Relaxed point defects in TeSn2I4Cd3Br4 (P-3m1)

Each is one defect in a periodic cell, named by the atoms that it adds and removes. Nearby atoms may have rearranged, and its site needn't be the most stable one. Unless it was free, the lattice is the bulk crystal's, which may come from another functional.

One interstitial H atom (Br28Cd21HI28Sn14Te7, charge +1), loosely relaxed in r2SCAN+rVV10:
99
Lattice="-10.5462 3.6533 0 -8.437 -7.3066 0 -2.1092 -3.6533 30.0554" pbc="T T T"
Te -10.543 -3.658 0.002
Te -6.33 -3.662 0.005
Te -8.434 -0.005 -0.001
Te -4.211 -0.003 -0.002
Sn -12.666 -4.869 1.963
Sn -8.452 -4.872 1.964
Sn -14.776 -1.219 1.959
Sn -10.556 -1.216 1.957
Sn -6.339 -1.215 1.96
Sn -2.119 -1.216 1.959
Sn -8.448 2.438 1.958
I -4.225 -2.425 3.947
I -10.55 1.227 3.948
I -10.551 -6.082 3.956
I -16.879 -2.427 3.953
I -12.657 -2.424 3.951
I -8.439 -2.424 3.952
I -6.334 1.229 3.952
I -16.871 -4.858 7.344
I -8.435 -4.853 7.349
I -12.653 -4.855 7.361
I -14.762 -1.199 7.351
I -10.549 -1.198 7.354
I -6.322 -1.201 7.358
I -2.108 -1.203 7.36
Cd -8.429 -7.295 9.063
Cd -14.769 -3.635 9.062
Cd -10.547 -3.636 9.07
Cd -6.331 -3.642 9.064
Cd -12.656 0.017 9.074
Cd -8.44 0.014 9.064
Cd -4.22 0.013 9.078
Br -10.537 -6.08 10.548
Br -14.777 -6.066 10.556
Br -6.331 -6.076 10.551
Br -12.667 -2.414 10.559
Br -8.446 -2.424 10.553
Br -4.231 -2.431 10.563
Br -10.538 1.237 10.56
Br -12.593 -4.907 13.449
Br -10.608 -1.168 13.549
Br -2.187 -1.232 13.526
Br -6.42 -1.141 13.529
Br -8.47 -4.841 13.568
Br -16.93 -4.746 13.624
Br -14.895 -1.247 13.625
Cd -14.628 -3.739 14.833
Cd -12.706 -7.31 14.967
Cd -8.598 -7.292 14.983
Cd -10.568 -3.61 14.968
Cd -6.425 -3.523 14.976
Cd -12.722 0.002 15.004
Cd -8.518 0.069 14.999
Br -14.778 -6.033 16.431
Br -12.707 -2.462 16.432
Br -10.626 -6.06 16.464
Br -8.505 -2.371 16.482
Br -4.289 -2.415 16.452
Br -10.625 1.251 16.47
Br -6.539 -5.975 16.605
H -7.393 -5.493 18.007
Br -8.269 -4.991 19.395
Br -10.536 -8.545 19.52
Br -16.862 -4.928 19.502
Br -12.67 -4.81 19.539
Br -14.729 -1.223 19.534
Br -10.594 -1.243 19.547
Br -6.279 -1.235 19.512
Cd -8.404 -7.458 21.032
Cd -16.837 -7.343 20.998
Cd -12.645 -7.294 20.992
Cd -14.792 -3.677 21.037
Cd -12.651 0.023 21.042
Cd -6.17 -3.624 21.062
Cd -10.789 -3.519 21.168
I -10.497 -6.065 22.639
I -8.433 -2.515 22.636
I -14.75 -6.118 22.729
I -6.351 -6.107 22.705
I -18.941 -6.158 22.765
I -4.173 -2.388 22.784
I -12.781 -2.378 22.859
I -14.761 -8.549 26.096
I -10.524 -8.537 26.098
I -16.857 -4.887 26.102
I -12.64 -4.9 26.096
I -8.431 -4.891 26.097
I -4.224 -4.887 26.116
I -10.527 -1.241 26.096
Sn -12.638 -9.749 28.115
Sn -18.962 -6.101 28.111
Sn -14.747 -6.103 28.11
Sn -10.529 -6.1 28.114
Sn -6.319 -6.101 28.122
Sn -12.635 -2.451 28.112
Sn -8.419 -2.451 28.11
Te -16.868 -7.314 30.052
Te -14.76 -3.657 30.051
Te -12.651 -0.006 30.051

One interstitial H atom (Br28Cd21HI28Sn14Te7, charge -1), loosely relaxed in r2SCAN+rVV10:
99
Lattice="-10.5462 3.6533 0 -8.437 -7.3066 0 -2.1092 -3.6533 30.0554" pbc="T T T"
Te -10.52 -3.768 0.043
Te -6.372 -3.704 0.005
Te -14.822 -3.607 0.035
Te -4.159 -0.006 0.034
Te -8.459 0.066 0.009
Te -12.591 0.054 0.05
Sn -12.781 -4.849 1.936
Sn -10.499 -1.316 1.901
Sn -6.345 -1.21 1.882
Sn -14.725 -1.107 1.929
Sn -8.735 2.607 2.044
Sn -1.83 -1.044 2.069
Sn -8.444 -5.191 2.159
H -8.458 -7.26 2.444
I -8.409 -2.477 3.928
I -4.178 -2.33 3.921
I -6.426 1.232 3.906
I -12.659 -2.399 3.955
I -10.688 -5.972 4.118
I -16.725 -2.358 4.118
I -10.531 1.073 4.068
I -16.872 -4.868 7.383
I -12.679 -4.853 7.392
I -8.437 -4.867 7.384
I -14.738 -1.198 7.4
I -10.548 -1.237 7.398
I -6.322 -1.214 7.356
I -2.102 -1.216 7.376
Cd -8.436 -7.307 9.081
Cd -10.547 -3.659 9.098
Cd -14.771 -3.649 9.101
Cd -6.328 -3.645 9.076
Cd -12.649 0.004 9.101
Cd -8.431 -0.003 9.079
Cd -4.225 -0.003 9.072
Br -14.768 -6.1 10.573
Br -10.549 -6.09 10.566
Br -6.329 -6.088 10.571
Br -12.655 -2.439 10.583
Br -8.426 -2.436 10.573
Br -4.225 -2.428 10.571
Br -10.545 1.217 10.572
Br -10.546 -8.524 13.579
Br -16.873 -4.87 13.578
Br -12.655 -4.872 13.58
Br -8.438 -4.87 13.578
Br -14.765 -1.217 13.579
Br -10.545 -1.218 13.579
Br -6.328 -1.217 13.582
Cd -12.655 -7.307 15.033
Cd -8.437 -7.306 15.03
Cd -14.765 -3.653 15.032
Cd -10.547 -3.653 15.031
Cd -6.328 -3.653 15.032
Cd -12.655 0 15.032
Cd -8.437 0 15.03
Br -14.766 -6.089 16.483
Br -10.546 -6.09 16.481
Br -6.328 -6.089 16.481
Br -12.656 -2.436 16.483
Br -8.439 -2.435 16.481
Br -4.219 -2.436 16.483
Br -10.547 1.218 16.481
Br -10.549 -8.526 19.498
Br -16.877 -4.866 19.495
Br -12.653 -4.871 19.493
Br -8.437 -4.868 19.49
Br -14.763 -1.216 19.5
Br -10.547 -1.214 19.498
Br -6.329 -1.22 19.496
Cd -16.875 -7.307 20.985
Cd -12.655 -7.308 20.981
Cd -8.438 -7.306 20.977
Cd -14.765 -3.652 20.983
Cd -10.546 -3.653 20.977
Cd -6.329 -3.654 20.983
Cd -12.656 -0.001 20.992
I -18.983 -6.089 22.696
I -14.769 -6.093 22.67
I -10.536 -6.09 22.677
I -6.34 -6.09 22.683
I -8.437 -2.45 22.685
I -12.658 -2.445 22.695
I -4.222 -2.434 22.697
I -14.878 -8.467 26.048
I -12.632 -5.018 26.037
I -4.236 -4.893 26.041
I -10.532 -1.262 26.046
I -10.513 -8.528 26.066
I -16.762 -4.813 26.065
I -8.429 -4.886 26.17
Sn -12.677 -9.751 27.965
Sn -18.936 -6.082 27.982
Sn -12.642 -2.468 27.967
Sn -14.722 -6.09 28.217
Sn -10.564 -6.063 28.189
Sn -6.338 -6.134 28.212
Sn -8.38 -2.43 28.184
Te -12.652 -0.008 29.616

One interstitial H atom (Br28Cd21HI28Sn14Te7, atomic moments summing to 0.7 μB), loosely relaxed in r2SCAN+rVV10:
99
Lattice="-10.5462 3.6533 0 -8.437 -7.3066 0 -2.1092 -3.6533 30.0554" pbc="T T T"
Sn -12.666 -4.854 1.943
Sn -8.45 -4.85 1.943
Sn -14.773 -1.202 1.939
Sn -10.555 -1.202 1.935
Sn -6.336 -1.198 1.947
Sn -2.119 -1.197 1.94
Sn -8.45 2.452 1.946
I -10.55 -6.073 3.941
I -16.882 -2.414 3.933
I -12.654 -2.419 3.936
I -8.438 -2.416 3.942
I -4.219 -2.419 3.936
I -10.551 1.231 3.938
I -6.332 1.238 3.943
I -16.87 -4.863 7.342
I -12.654 -4.862 7.346
I -8.432 -4.861 7.343
I -14.762 -1.21 7.344
I -10.544 -1.208 7.34
I -6.32 -1.211 7.345
I -2.104 -1.207 7.346
Cd -8.433 -7.302 9.092
Cd -14.764 -3.649 9.094
Cd -10.545 -3.648 9.089
Cd -6.325 -3.649 9.092
Cd -12.653 0.005 9.091
Cd -8.435 0.003 9.087
Cd -4.216 0.004 9.096
Br -14.766 -6.088 10.54
Br -10.54 -6.085 10.54
Br -6.323 -6.085 10.542
Br -12.652 -2.429 10.54
Br -8.434 -2.433 10.538
Br -4.216 -2.434 10.541
Br -10.543 1.219 10.536
Br -10.538 -8.551 13.536
Br -16.895 -4.865 13.536
Br -12.654 -4.878 13.503
Br -10.521 -1.203 13.533
Br -8.424 -4.869 13.552
Br -14.769 -1.213 13.554
Br -6.326 -1.231 13.555
Cd -12.662 -7.317 14.988
Cd -8.439 -7.311 15.025
Cd -10.531 -3.663 14.982
Cd -14.762 -3.649 14.982
Cd -12.647 -0.007 15.023
Cd -8.436 0.001 15.026
Cd -6.324 -3.655 15.075
Br -10.579 -6.118 16.419
Br -14.77 -6.049 16.42
Br -12.604 -2.464 16.409
Br -6.327 -6.092 16.474
Br -8.433 -2.438 16.476
Br -4.213 -2.442 16.478
Br -10.546 1.213 16.471
H -6.187 -3.747 19.306
Br -14.304 -1.507 19.448
Br -8.864 -5.076 19.481
Br -6.339 -0.752 19.484
Br -10.595 -8.598 19.563
Br -12.666 -4.903 19.587
Br -16.942 -4.788 19.56
Br -10.451 -1.221 19.563
Cd -12.664 -7.299 21.038
Cd -8.519 -7.304 21.004
Cd -16.861 -7.225 21.001
Cd -14.751 -3.672 21.026
Cd -10.595 -3.663 21.024
Cd -6.388 -3.62 21.026
Cd -12.623 -0.062 20.992
I -6.343 -6.081 22.723
I -4.229 -2.469 22.729
I -8.431 -2.433 22.745
I -19.006 -6.098 22.761
I -10.604 -6.142 22.848
I -14.805 -6.03 22.848
I -12.597 -2.469 22.851
I -10.535 -8.559 26.106
I -14.747 -8.544 26.102
I -16.877 -4.876 26.107
I -12.647 -4.892 26.123
I -8.428 -4.885 26.101
I -4.214 -4.895 26.097
I -10.521 -1.237 26.107
Sn -12.638 -9.766 28.074
Sn -18.965 -6.106 28.081
Sn -14.753 -6.107 28.079
Sn -10.529 -6.109 28.08
Sn -6.316 -6.102 28.076
Sn -8.416 -2.454 28.075
Sn -12.638 -2.45 28.078
Te -21.088 -7.304 30.049
Te -12.658 -7.308 30.038
Te -14.759 -3.651 30.041
Te -10.541 -3.654 30.041
Te -16.873 -7.312 30.05
Te -8.434 -7.307 30.051
Te -6.322 -3.653 30.051
